Relaxed structures from a DFT study of interstitial H in amorphous Ga-Zn oxide (Ga:Zn = 5:1)

They can include metastable forms and reference structures, such as a clean host or a free molecule. Learned potentials proposed many of the starting structures, and made any amorphous part.

A periodic cell (Ga60HO102Zn12, charge +1), relaxed in r2SCAN:
175
Lattice="12.8622 0 0 0 12.8622 0 0 0 12.8622" pbc="T T T"
O 12.217 6.569 0.038
Ga 4.979 7.683 0.031
Ga 4.443 1.59 0.1
O 2.679 2.126 0.107
O 9.54 8.281 0.101
O 10.589 1.128 0.159
O 2.079 5.696 0.333
O 6.657 8.301 0.52
Ga 2.563 9.878 0.543
O 7.827 1.146 0.563
O 7.975 5.561 0.556
O 4.912 5.953 0.679
O 1.1 8.723 0.735
Ga 8.166 7.312 0.945
Ga 9.82 9.95 0.953
O 0.428 0.329 1.073
O 3.845 8.677 1.095
O 5.681 11.032 1.093
O 2.79 11.565 1.241
O 0.368 3.866 1.404
O 10.484 4.737 1.425
Ga 12.213 5.441 1.555
Ga 3.429 5.503 1.596
Ga 11.56 0.714 1.664
Ga 6.636 9.662 1.847
O 4.56 1.022 1.885
O 8.315 10.47 1.876
Ga 7.454 1.774 2.236
Zn 12.737 8.569 2.203
O 10.956 9.355 2.286
Zn 4.497 11.975 2.288
O 3.228 3.803 2.426
O 10.735 12.14 2.36
Ga 1.566 12.429 2.393
O 6.15 3.075 2.549
Ga 1.437 3.189 2.719
O 8.419 7.783 2.69
Ga 10.296 3.51 2.8
O 0.57 10.906 2.788
O 12.728 6.64 2.856
O 11.385 2.031 2.987
Ga 4.469 2.507 2.957
O 8.534 3.154 2.95
Zn 4.044 8.245 3.04
O 3.166 6.49 3.115
Zn 8.966 11.856 3.131
O 1.716 1.458 3.216
O 5.943 5.893 3.344
O 5.89 8.815 3.301
O 7.612 0.326 3.355
Ga 11.664 10.904 3.492
Ga 7.163 4.383 3.58
Ga 9.574 8.778 3.844
Ga 7.005 7.388 4.04
O 2.531 12.036 4.027
O 5.279 11.687 4.101
O 1.08 4.264 4.24
O 10.814 4.444 4.309
O 12.774 9.128 4.25
O 3.178 9.47 4.283
O 9.982 10.56 4.321
Ga 1.489 10.196 4.362
Ga 2.198 5.742 4.469
O 8.144 5.702 4.468
Ga 2.677 0.841 4.73
O 4.164 1.927 4.73
Ga 12.497 7.314 4.661
O 10.623 7.463 4.664
Zn 11.276 1.268 4.84
O 12.18 12.371 4.752
Ga 6.716 12.527 4.825
Ga 5.131 5.553 5.011
O 6.027 3.95 5.068
Ga 9.81 5.867 5.059
O 8.118 8.52 5.081
O 1.482 7.226 5.218
Ga 4.401 10.503 5.189
Ga 12.374 4.251 5.283
O 9.659 0.617 5.619
O 3.461 5.134 5.701
O 5.637 7.125 5.718
O 7.774 11.392 5.811
Ga 5.485 2.533 6.031
O 12.338 5.902 6.042
O 6.541 1.014 6.098
O 12.352 2.625 6.106
Zn 9.856 11.593 6.055
O 1.19 10.649 6.215
Ga 0.385 12.33 6.213
O 1.668 0.838 6.259
Ga 7.339 9.661 6.255
O 5.506 9.602 6.396
Ga 8.355 1.323 6.684
O 8.092 3.11 6.699
O 3.8 11.509 6.689
O 9.928 5.657 6.901
Ga 1.518 7.502 7.039
O 10.631 10.134 7.039
Ga 0.948 2.272 7.181
Ga 4.777 7.917 7.171
O 2.989 8.613 7.206
O 12.687 8.053 7.517
O 4.767 3.297 7.554
Ga 3.449 4.842 7.577
Ga 11.42 6.649 7.65
Zn 12.448 10.034 7.634
Ga 2.567 10.391 7.648
Ga 8.943 4.323 7.657
O 12.203 12.336 7.692
O 2.092 3.505 7.929
O 7.881 9.094 7.941
O 2.009 6.095 8.11
Ga 5.019 11.69 8.13
O 4.678 6.162 8.208
O 8.715 0.543 8.32
Ga 9.642 9.414 8.348
O 4.711 0.51 8.71
O 10.124 7.658 8.779
O 1.132 10.303 8.835
O 6.628 11.205 8.812
O 0.741 1.578 8.905
O 7.995 5.356 8.914
O 5.142 8.565 8.935
O 9.909 3.413 8.953
O 12.123 5.602 9.025
Ga 4.943 2.276 9.084
O 3.659 10.854 9.226
Ga 12.415 0.198 9.325
Ga 9.48 1.725 9.459
Ga 6.729 9.446 9.491
Ga 0.992 5.816 9.593
Ga 8.732 6.877 9.718
Zn 8.104 12.076 9.743
Ga 1.852 2.825 9.76
O 9.597 10.613 9.763
O 6.586 2.566 9.851
Ga 5.37 6.827 9.875
O 11.104 1.171 10.145
Ga 7.107 4.3 10.121
Zn 10.948 4.616 10.089
O 7.238 7.763 10.24
O 3.512 2.28 10.254
Zn 3.73 0.171 10.371
Ga 4.047 9.445 10.459
Ga 1.357 10.975 10.524
O 1.46 4.4 10.622
H 0.359 7.996 10.588
O 12.448 11.648 10.6
O 5.824 5.332 10.843
O 1.064 7.321 10.754
O 8.609 1.089 10.968
Ga 10.968 10.56 10.989
O 11.728 8.896 11.146
O 5.662 10.072 11.1
O 1.996 12.632 11.09
O 9.83 6.158 11.159
O 4.268 7.679 11.187
O 2.505 9.896 11.516
O 8.132 3.744 11.604
Ga 11.474 2.086 11.727
O 0.426 2.175 11.657
O 7.771 11.706 11.727
Ga 7.228 2.075 11.793
O 10.909 3.805 11.789
O 5.019 0.182 11.87
Ga 10.891 7.515 11.957
Ga 6.037 11.501 12.218
Ga 1.434 0.862 12.461
Zn 1.474 3.826 12.541
Ga 9.073 12.829 12.497
O 5.733 2.844 12.595
Ga 9.436 4.706 12.585
Ga 1.146 7.158 12.638
O 10.272 11.247 12.576
Zn 6.201 4.756 12.791

A periodic cell (Ga60HO102Zn12, charge +1), relaxed in HSE06:
175
Lattice="12.8622 0 0 0 12.8622 0 0 0 12.8622" pbc="T T T"
O 12.211 6.57 0.044
Ga 4.983 7.681 0.034
Ga 4.443 1.588 0.1
O 2.682 2.119 0.084
O 9.549 8.285 0.107
O 10.6 1.11 0.163
O 2.086 5.694 0.322
O 6.662 8.298 0.512
Ga 2.564 9.869 0.543
O 7.84 1.16 0.575
O 7.986 5.576 0.554
O 4.912 5.955 0.68
O 1.11 8.711 0.736
Ga 8.173 7.32 0.943
Ga 9.826 9.952 0.954
O 0.436 0.322 1.087
O 3.853 8.68 1.09
O 5.7 11.032 1.082
O 2.791 11.542 1.264
O 0.377 3.884 1.418
O 10.489 4.722 1.421
Ga 12.205 5.442 1.559
Ga 3.427 5.504 1.589
Ga 11.565 0.706 1.669
Ga 6.639 9.654 1.836
O 4.547 1.026 1.882
O 8.317 10.457 1.871
Zn 12.739 8.569 2.205
Ga 7.466 1.771 2.252
O 10.961 9.362 2.283
Zn 4.514 11.975 2.275
O 3.234 3.804 2.418
O 10.739 12.135 2.362
Ga 1.57 12.418 2.4
O 6.157 3.053 2.588
Ga 1.445 3.203 2.723
O 8.426 7.781 2.686
Ga 10.296 3.508 2.801
O 0.568 10.906 2.805
O 12.716 6.641 2.854
O 11.366 2.02 2.986
Ga 4.466 2.505 2.952
O 8.537 3.156 2.956
Zn 4.041 8.251 3.04
O 3.16 6.491 3.102
Zn 8.966 11.84 3.123
O 1.718 1.473 3.212
O 5.898 8.797 3.281
O 7.618 0.316 3.359
O 5.95 5.879 3.369
Ga 11.663 10.904 3.492
Ga 7.168 4.372 3.604
Ga 9.576 8.771 3.844
Ga 7.015 7.381 4.028
O 2.511 12.051 4.042
O 5.27 11.696 4.109
O 1.091 4.274 4.242
O 12.786 9.117 4.248
O 10.826 4.447 4.3
O 3.176 9.486 4.28
O 9.987 10.548 4.318
Ga 1.485 10.196 4.369
Ga 2.218 5.743 4.468
O 8.158 5.7 4.461
Ga 2.664 0.859 4.723
O 4.158 1.934 4.725
Ga 12.498 7.309 4.656
O 10.624 7.46 4.661
Zn 11.271 1.263 4.848
O 12.176 12.366 4.764
Ga 6.716 12.526 4.825
Ga 5.161 5.549 5.042
O 6.05 3.949 5.1
Ga 9.82 5.864 5.058
O 8.114 8.519 5.069
O 1.48 7.206 5.223
Ga 4.392 10.515 5.195
Ga 12.383 4.257 5.276
O 9.657 0.613 5.639
O 3.479 5.139 5.699
O 5.651 7.121 5.739
O 7.767 11.38 5.796
Ga 5.475 2.524 6.026
O 12.328 5.904 6.035
Zn 9.849 11.583 6.046
O 6.544 1.017 6.091
O 12.36 2.638 6.102
Ga 7.327 9.652 6.242
O 1.191 10.65 6.217
Ga 0.395 12.33 6.212
O 1.662 0.85 6.253
O 5.499 9.593 6.376
Ga 8.352 1.321 6.691
O 8.116 3.103 6.703
O 3.797 11.494 6.708
O 9.934 5.652 6.897
Ga 1.515 7.491 7.037
O 10.635 10.153 7.065
Ga 0.939 2.271 7.183
Ga 4.772 7.918 7.168
O 2.983 8.603 7.202
O 12.688 8.044 7.51
O 4.762 3.283 7.55
Ga 3.45 4.843 7.571
Ga 11.419 6.646 7.648
Zn 12.458 10.027 7.627
Ga 8.954 4.319 7.657
Ga 2.566 10.374 7.654
O 12.235 12.354 7.699
O 2.093 3.509 7.909
O 7.88 9.102 7.926
O 2.005 6.091 8.114
O 4.669 6.159 8.21
Ga 5.001 11.688 8.152
O 8.7 0.556 8.338
Ga 9.636 9.409 8.345
O 4.708 0.505 8.728
O 10.112 7.655 8.764
O 1.136 10.299 8.838
O 6.617 11.192 8.794
O 0.743 1.599 8.913
O 9.916 3.408 8.947
O 8.007 5.345 8.916
O 5.133 8.56 8.928
O 12.121 5.612 9.03
Ga 4.953 2.27 9.08
O 3.651 10.841 9.232
Ga 12.428 0.205 9.332
Ga 9.49 1.726 9.463
Ga 6.72 9.437 9.469
Ga 0.987 5.821 9.594
Ga 1.872 2.847 9.73
Ga 8.731 6.873 9.711
Zn 8.098 12.063 9.719
O 9.588 10.595 9.767
O 6.583 2.573 9.857
Ga 5.364 6.83 9.869
O 11.114 1.176 10.142
Ga 7.099 4.303 10.114
Zn 10.943 4.613 10.083
O 3.516 2.294 10.236
O 7.233 7.757 10.211
Zn 3.708 0.196 10.386
Ga 4.052 9.451 10.469
Ga 1.355 10.973 10.523
O 1.448 4.396 10.61
H 0.341 7.985 10.603
O 12.442 11.636 10.588
O 5.819 5.337 10.83
O 1.048 7.316 10.764
O 8.64 1.145 10.994
Ga 10.962 10.557 10.987
O 11.719 8.894 11.146
O 5.671 10.078 11.086
O 1.968 12.639 11.086
O 9.829 6.17 11.156
O 4.281 7.69 11.188
O 2.508 9.909 11.52
O 8.107 3.777 11.613
Ga 11.456 2.086 11.734
O 0.4 2.181 11.696
O 7.753 11.767 11.696
Ga 7.247 2.098 11.811
O 10.88 3.798 11.78
O 4.985 0.166 11.884
Ga 10.89 7.517 11.959
Ga 6.035 11.506 12.205
Ga 1.419 0.868 12.465
Zn 1.468 3.818 12.537
Ga 9.072 12.846 12.489
O 5.739 2.837 12.605
Ga 9.433 4.718 12.582
Ga 1.139 7.148 12.644
O 10.245 11.243 12.564
Zn 6.205 4.765 12.774

A periodic cell (Ga60O102Zn12), relaxed in r2SCAN:
174
Lattice="12.8622 0 0 0 12.8622 0 0 0 12.8622" pbc="T T T"
O 12.232 6.572 0.023
Ga 4.43 1.567 0.1
O 2.667 2.093 0.11
Ga 4.989 7.664 0.055
O 9.538 8.252 0.124
O 10.575 1.128 0.188
O 2.002 5.671 0.401
O 6.666 8.281 0.547
O 7.812 1.145 0.578
O 7.975 5.543 0.575
Ga 2.561 9.848 0.562
O 4.892 5.928 0.683
O 1.133 8.674 0.746
Ga 8.177 7.291 0.969
Ga 9.825 9.921 0.954
O 0.429 0.299 1.077
O 3.878 8.681 1.119
O 5.699 11.032 1.108
O 2.8 11.544 1.245
O 0.344 3.806 1.404
O 10.51 4.744 1.419
Ga 12.266 5.434 1.517
Ga 3.393 5.487 1.587
Ga 11.568 0.699 1.673
O 4.564 1.006 1.891
Ga 6.636 9.65 1.861
O 8.326 10.436 1.901
Zn 12.741 8.502 2.173
Ga 7.471 1.768 2.258
O 10.977 9.341 2.283
Zn 4.495 11.958 2.306
O 3.228 3.775 2.424
O 10.752 12.125 2.379
Ga 1.583 12.417 2.394
O 6.164 3.055 2.582
Ga 1.438 3.158 2.706
O 8.436 7.749 2.717
Ga 10.322 3.515 2.788
O 0.591 10.904 2.809
O 8.556 3.154 2.948
O 12.739 6.601 2.87
O 11.385 2.016 2.995
Ga 4.475 2.492 2.958
O 3.216 6.447 3.143
Zn 4.059 8.218 3.054
Zn 8.984 11.832 3.137
O 1.713 1.43 3.224
O 5.982 5.877 3.344
O 5.904 8.799 3.319
O 7.641 0.314 3.369
Ga 11.681 10.87 3.49
Ga 7.19 4.37 3.607
Ga 9.584 8.758 3.857
O 2.584 12.019 4.015
Ga 7.021 7.372 4.062
O 5.312 11.666 4.11
O 1.09 4.231 4.234
O 12.79 9.101 4.233
O 10.816 4.42 4.322
O 3.192 9.45 4.291
O 9.999 10.535 4.332
Ga 1.5 10.167 4.361
Ga 2.201 5.713 4.472
O 8.16 5.686 4.515
Ga 2.684 0.817 4.734
O 4.166 1.914 4.734
Ga 12.513 7.296 4.673
O 10.637 7.448 4.672
Zn 11.282 1.249 4.841
O 12.173 12.344 4.766
Ga 6.741 12.517 4.838
Ga 5.123 5.541 4.988
O 6.037 3.945 5.084
Ga 9.836 5.851 5.084
O 8.127 8.511 5.099
O 1.502 7.203 5.22
Ga 4.413 10.492 5.191
Ga 12.387 4.227 5.278
O 9.667 0.601 5.632
O 3.47 5.095 5.695
O 5.622 7.111 5.71
O 7.791 11.38 5.829
Ga 5.48 2.524 6.033
O 12.35 5.873 6.037
O 6.56 1.02 6.096
O 12.358 2.6 6.099
Zn 9.881 11.579 6.064
O 1.198 10.631 6.207
Ga 0.377 12.3 6.226
O 1.668 0.803 6.257
Ga 7.347 9.651 6.273
O 5.513 9.587 6.404
Ga 8.371 1.329 6.691
O 8.15 3.119 6.689
O 3.803 11.493 6.688
O 9.956 5.662 6.928
Ga 1.531 7.458 7.051
O 10.637 10.123 7.065
Ga 0.947 2.238 7.177
Ga 4.778 7.896 7.178
O 2.99 8.591 7.218
O 12.691 8.041 7.452
O 4.792 3.279 7.569
Ga 3.443 4.824 7.575
Ga 8.978 4.322 7.68
Ga 11.459 6.63 7.683
Zn 12.451 9.998 7.656
Ga 2.567 10.372 7.652
O 12.18 12.354 7.689
O 2.133 3.439 7.898
O 7.889 9.065 7.95
O 1.992 6.025 8.083
Ga 5.021 11.656 8.134
O 4.679 6.143 8.212
O 8.698 0.564 8.34
Ga 9.644 9.402 8.371
O 4.719 0.475 8.723
O 10.144 7.655 8.808
O 1.123 10.353 8.82
O 6.637 11.178 8.797
O 0.742 1.56 8.906
O 8.005 5.349 8.922
O 5.155 8.538 8.938
O 9.937 3.415 8.979
O 12.184 5.596 9.039
Ga 4.946 2.242 9.092
O 3.671 10.813 9.219
Ga 12.426 0.179 9.336
Ga 9.492 1.729 9.476
Ga 6.735 9.426 9.502
Ga 1.866 2.816 9.731
Ga 1.059 5.896 9.685
Ga 8.753 6.864 9.741
Zn 8.079 12.087 9.74
O 9.554 10.629 9.763
O 6.586 2.553 9.862
Ga 5.373 6.811 9.882
Ga 7.109 4.291 10.119
Zn 11.027 4.615 10.105
O 11.103 1.146 10.156
O 3.511 2.241 10.252
O 7.254 7.748 10.256
Zn 3.691 0.128 10.365
Ga 4.038 9.418 10.472
O 1.445 4.348 10.612
Ga 1.3 10.901 10.558
O 12.416 11.634 10.608
O 1.296 7.32 10.731
O 5.82 5.313 10.845
O 8.622 1.113 10.993
Ga 10.907 10.591 11.012
O 5.661 10.063 11.096
O 1.954 12.592 11.075
O 9.846 6.152 11.175
O 4.313 7.673 11.207
O 11.667 8.98 11.245
O 2.53 9.913 11.539
O 8.117 3.754 11.618
O 0.403 2.143 11.681
Ga 11.459 2.064 11.743
O 7.737 11.74 11.715
Ga 7.227 2.082 11.805
O 10.896 3.783 11.787
O 4.976 0.151 11.874
Ga 10.921 7.527 11.954
Ga 6.015 11.49 12.221
Ga 1.423 0.831 12.452
Zn 1.461 3.813 12.525
Ga 1.169 7.172 12.498
Ga 9.049 12.835 12.516
O 5.72 2.828 12.605
Ga 9.446 4.714 12.584
O 10.217 11.27 12.607
Zn 6.202 4.746 12.797

A periodic cell (Ga60HO102Zn12, net moment 1 μB), relaxed in r2SCAN:
175
Lattice="12.8622 0 0 0 12.8622 0 0 0 12.8622" pbc="T T T"
Ga 4.398 1.573 0.038
O 2.66 2.175 0.138
O 12.259 6.531 0.073
O 9.602 8.297 0.089
O 10.565 1.116 0.291
O 2.114 5.717 0.401
O 7.81 1.14 0.534
O 6.683 8.314 0.451
Ga 2.524 9.883 0.473
O 7.994 5.586 0.555
O 4.952 5.936 0.622
O 1.001 8.787 0.653
Ga 8.198 7.334 0.909
O 3.808 8.652 1.022
Ga 9.88 9.945 0.987
O 5.716 11.043 1.027
O 0.456 0.321 1.097
O 2.809 11.516 1.267
O 10.511 4.706 1.392
O 0.377 3.92 1.487
Ga 3.506 5.5 1.613
Ga 12.21 5.474 1.645
Ga 11.603 0.675 1.73
O 4.563 1.005 1.84
Ga 6.664 9.669 1.785
O 8.344 10.479 1.851
Ga 7.476 1.765 2.21
Zn 4.534 11.961 2.25
Zn 12.818 8.544 2.301
O 11.004 9.324 2.311
O 3.289 3.803 2.431
O 10.79 12.102 2.448
Ga 1.62 12.441 2.401
O 6.175 3.056 2.531
Ga 1.498 3.209 2.722
O 8.44 7.79 2.658
Ga 10.328 3.471 2.762
H 1.709 8.283 2.75
Ga 4.5 2.473 2.933
O 8.562 3.136 2.921
O 0.578 10.975 2.874
O 11.415 1.999 3.037
O 12.687 6.65 2.973
Zn 4.026 8.291 2.984
O 3.24 6.476 3.149
Zn 8.987 11.832 3.147
O 1.759 1.474 3.222
O 5.897 8.793 3.208
O 7.644 0.326 3.342
O 5.97 5.86 3.287
Ga 7.191 4.372 3.547
Ga 11.694 10.87 3.604
Ga 9.594 8.741 3.84
Ga 7.003 7.383 4.001
O 5.308 11.696 4.072
O 2.562 12.07 4.065
O 3.208 9.513 4.245
O 1.141 4.255 4.256
O 10.83 4.416 4.271
O 12.744 9.198 4.329
O 8.177 5.697 4.417
Ga 1.52 10.218 4.385
O 9.98 10.521 4.351
Ga 2.183 5.788 4.487
O 4.225 1.925 4.724
O 10.607 7.448 4.736
Ga 2.707 0.881 4.753
Ga 6.725 12.558 4.812
Zn 11.308 1.26 4.896
Ga 5.132 5.539 4.945
Ga 12.479 7.398 4.892
O 8.109 8.527 5.035
O 12.127 12.314 4.993
O 6.072 3.953 5.063
Ga 9.829 5.814 5.057
Ga 12.402 4.209 5.226
Ga 4.401 10.546 5.182
O 1.485 7.254 5.258
O 5.684 7.106 5.638
O 9.656 0.656 5.653
O 3.478 5.157 5.685
O 7.799 11.422 5.777
Zn 9.875 11.627 6.037
O 6.547 1 6.136
Ga 5.527 2.558 6.061
O 12.36 2.602 6.088
O 12.356 5.795 6.061
Ga 7.353 9.691 6.195
O 1.26 10.631 6.248
O 1.708 0.908 6.287
O 5.535 9.595 6.31
Ga 0.499 12.339 6.333
O 3.794 11.501 6.687
Ga 8.352 1.281 6.762
O 8.058 3.058 6.848
O 9.943 5.573 6.902
O 3.073 8.613 7.036
Ga 1.507 7.621 7.103
Ga 4.822 7.921 7.082
O 12.523 8.042 7.091
Ga 0.93 2.32 7.222
O 10.644 10.295 7.165
O 4.782 3.293 7.579
Ga 3.45 4.903 7.555
Ga 11.416 6.596 7.618
Zn 12.474 10.042 7.643
Ga 9.103 4.179 7.724
Ga 2.565 10.3 7.679
O 2.098 3.609 7.879
O 7.875 9.116 7.881
O 12.778 12.143 8.027
O 4.721 6.178 8.134
Ga 4.956 11.723 8.138
O 2.017 6.22 8.168
Ga 9.625 9.405 8.336
O 8.842 0.457 8.362
O 10.117 7.65 8.733
O 1.172 9.478 8.739
O 6.585 11.213 8.735
O 4.57 0.509 8.754
O 10.223 3.216 8.859
O 5.116 8.584 8.872
O 0.669 1.782 8.963
O 8.185 5.223 8.989
Ga 4.902 2.259 9.121
O 12.16 5.732 9.09
O 3.576 10.865 9.196
Ga 6.703 9.441 9.414
Ga 9.844 1.519 9.454
Ga 0.12 0.016 9.712
Ga 1.874 2.989 9.714
Ga 1.037 6.026 9.7
Ga 8.777 6.837 9.727
Zn 8.067 12.054 9.672
O 6.592 2.485 9.843
Ga 5.376 6.84 9.814
O 9.454 10.496 9.835
Ga 7.075 4.246 10.058
Zn 11.117 4.529 10.053
O 7.233 7.721 10.131
Zn 3.439 0.097 10.316
O 11.343 0.829 10.325
O 3.483 2.377 10.274
Ga 3.983 9.463 10.436
O 12.57 11.14 10.524
O 1.425 4.508 10.644
Ga 0.742 9.471 10.56
O 5.785 5.298 10.736
O 1.146 7.492 10.83
O 1.624 0.051 10.912
O 8.864 1.258 11.022
O 5.634 10.087 11.029
Ga 10.891 10.578 10.973
O 4.302 7.688 11.139
O 9.867 6.173 11.179
O 11.734 8.898 11.161
O 2.418 9.868 11.458
O 8.017 3.816 11.639
O 7.641 11.96 11.598
Ga 7.294 2.073 11.743
O 10.771 3.725 11.701
O 4.722 0.069 11.839
Ga 11.4 2.025 11.797
O 0.308 2.358 11.872
Ga 10.963 7.472 11.982
Ga 5.945 11.541 12.132
Ga 9.07 0.002 12.482
Ga 1.365 0.986 12.465
O 5.734 2.771 12.536
Zn 1.426 3.907 12.572
Ga 9.424 4.724 12.55
Ga 1.181 7.153 12.64
O 10.191 11.258 12.562
Zn 6.224 4.716 12.71
Ga 4.994 7.677 12.85

A periodic cell (Ga60HO102Zn12, net moment 1 μB), relaxed in HSE06:
175
Lattice="12.8622 0 0 0 12.8622 0 0 0 12.8622" pbc="T T T"
Ga 4.396 1.575 0.04
O 2.66 2.173 0.113
O 12.254 6.54 0.074
O 9.607 8.302 0.093
O 10.576 1.098 0.287
O 2.121 5.718 0.377
O 6.69 8.312 0.45
O 7.826 1.157 0.545
O 8.009 5.598 0.547
Ga 2.528 9.873 0.483
O 4.956 5.941 0.628
O 1.029 8.762 0.682
Ga 8.206 7.339 0.909
O 3.828 8.661 1.021
Ga 9.868 9.949 0.985
O 5.731 11.047 1.019
O 0.461 0.318 1.109
O 2.809 11.498 1.286
O 10.518 4.689 1.384
O 0.391 3.939 1.495
Ga 3.498 5.503 1.598
Ga 12.205 5.473 1.637
Ga 11.605 0.671 1.731
O 4.55 1.014 1.839
Ga 6.662 9.665 1.777
O 8.339 10.469 1.859
Ga 7.489 1.764 2.224
Zn 4.546 11.966 2.24
Zn 12.782 8.543 2.281
O 10.985 9.337 2.312
O 3.295 3.808 2.421
Ga 1.62 12.428 2.406
O 10.795 12.103 2.453
O 6.183 3.04 2.563
Ga 1.506 3.223 2.724
O 8.448 7.783 2.656
Ga 10.329 3.473 2.764
H 1.76 8.194 2.79
Ga 4.498 2.476 2.929
O 8.565 3.14 2.926
O 0.576 10.968 2.882
O 11.399 1.993 3.033
O 12.672 6.653 2.958
Zn 4.038 8.295 2.987
O 3.222 6.485 3.123
Zn 8.992 11.821 3.146
O 1.762 1.49 3.215
O 5.91 8.78 3.197
O 7.648 0.319 3.345
O 5.973 5.853 3.323
Ga 7.196 4.363 3.569
Ga 11.695 10.872 3.607
Ga 9.596 8.741 3.839
Ga 7.017 7.377 3.993
O 5.295 11.707 4.084
O 2.541 12.084 4.074
O 3.205 9.526 4.239
O 1.152 4.266 4.256
O 10.839 4.421 4.265
O 12.751 9.183 4.315
O 8.189 5.693 4.415
Ga 1.512 10.209 4.387
O 9.989 10.517 4.355
Ga 2.212 5.782 4.482
Ga 2.694 0.897 4.741
O 4.216 1.933 4.718
O 10.608 7.448 4.729
Ga 6.726 12.552 4.811
Zn 11.31 1.254 4.901
Ga 12.481 7.382 4.856
Ga 5.176 5.534 4.995
O 8.108 8.528 5.025
O 12.14 12.313 4.995
O 6.095 3.946 5.091
Ga 9.838 5.816 5.058
Ga 12.41 4.218 5.218
Ga 4.386 10.557 5.191
O 1.482 7.229 5.25
O 9.661 0.648 5.67
O 3.502 5.164 5.684
O 5.709 7.104 5.673
O 7.791 11.406 5.765
O 12.341 5.805 6.046
Zn 9.866 11.614 6.039
O 6.555 1.003 6.123
Ga 5.518 2.543 6.054
O 12.371 2.616 6.078
Ga 7.339 9.679 6.187
O 1.26 10.624 6.246
O 1.704 0.916 6.277
O 5.523 9.59 6.297
Ga 0.514 12.334 6.33
O 3.785 11.482 6.708
Ga 8.354 1.283 6.762
O 8.079 3.055 6.848
O 9.946 5.575 6.9
O 3.059 8.595 7.04
Ga 1.499 7.596 7.085
Ga 4.813 7.922 7.087
O 12.533 8.036 7.105
Ga 0.928 2.318 7.217
O 10.643 10.306 7.191
O 4.782 3.274 7.572
Ga 3.447 4.902 7.553
Ga 11.416 6.603 7.614
Zn 12.478 10.04 7.634
Ga 9.107 4.183 7.721
Ga 2.556 10.28 7.688
O 2.104 3.606 7.86
O 7.873 9.125 7.872
O 12.797 12.154 8.023
O 4.707 6.171 8.143
O 2.007 6.209 8.164
Ga 4.935 11.71 8.162
Ga 9.616 9.404 8.34
O 8.825 0.473 8.373
O 10.107 7.652 8.728
O 6.571 11.197 8.729
O 4.575 0.498 8.772
O 10.224 3.214 8.847
O 1.163 9.495 8.753
O 5.111 8.573 8.869
O 0.673 1.794 8.958
O 8.192 5.214 8.996
Ga 4.912 2.25 9.114
O 12.156 5.741 9.087
O 3.57 10.84 9.201
Ga 6.694 9.43 9.4
Ga 9.838 1.526 9.455
Ga 0.113 0.022 9.708
Ga 1.883 2.999 9.69
Ga 1.031 6.03 9.698
Ga 8.776 6.834 9.723
Zn 8.056 12.042 9.655
Ga 5.372 6.839 9.812
O 9.45 10.49 9.841
O 6.587 2.493 9.853
Zn 11.122 4.516 10.035
Ga 7.075 4.247 10.06
O 7.231 7.717 10.111
O 3.485 2.381 10.25
Zn 3.427 0.135 10.334
O 11.344 0.85 10.312
Ga 3.983 9.465 10.452
O 12.556 11.149 10.526
O 1.414 4.502 10.626
Ga 0.739 9.485 10.564
O 5.791 5.303 10.73
O 1.136 7.49 10.83
O 1.606 0.068 10.914
O 8.883 1.294 11.038
O 5.636 10.092 11.024
Ga 10.885 10.581 10.978
O 4.316 7.695 11.142
O 9.864 6.189 11.179
O 11.737 8.909 11.177
O 2.413 9.859 11.471
O 8.006 3.829 11.646
O 7.62 12.018 11.582
O 10.757 3.728 11.688
Ga 11.382 2.029 11.797
Ga 7.301 2.084 11.754
O 4.708 0.066 11.852
O 0.282 2.361 11.908
Ga 10.962 7.48 11.98
Ga 5.942 11.547 12.123
Ga 9.066 0.017 12.476
Ga 1.347 0.994 12.47
O 5.737 2.765 12.544
Ga 9.425 4.734 12.54
Zn 1.427 3.905 12.562
Ga 1.177 7.152 12.636
O 10.161 11.257 12.556
Zn 6.225 4.722 12.702
Ga 5.001 7.676 12.853
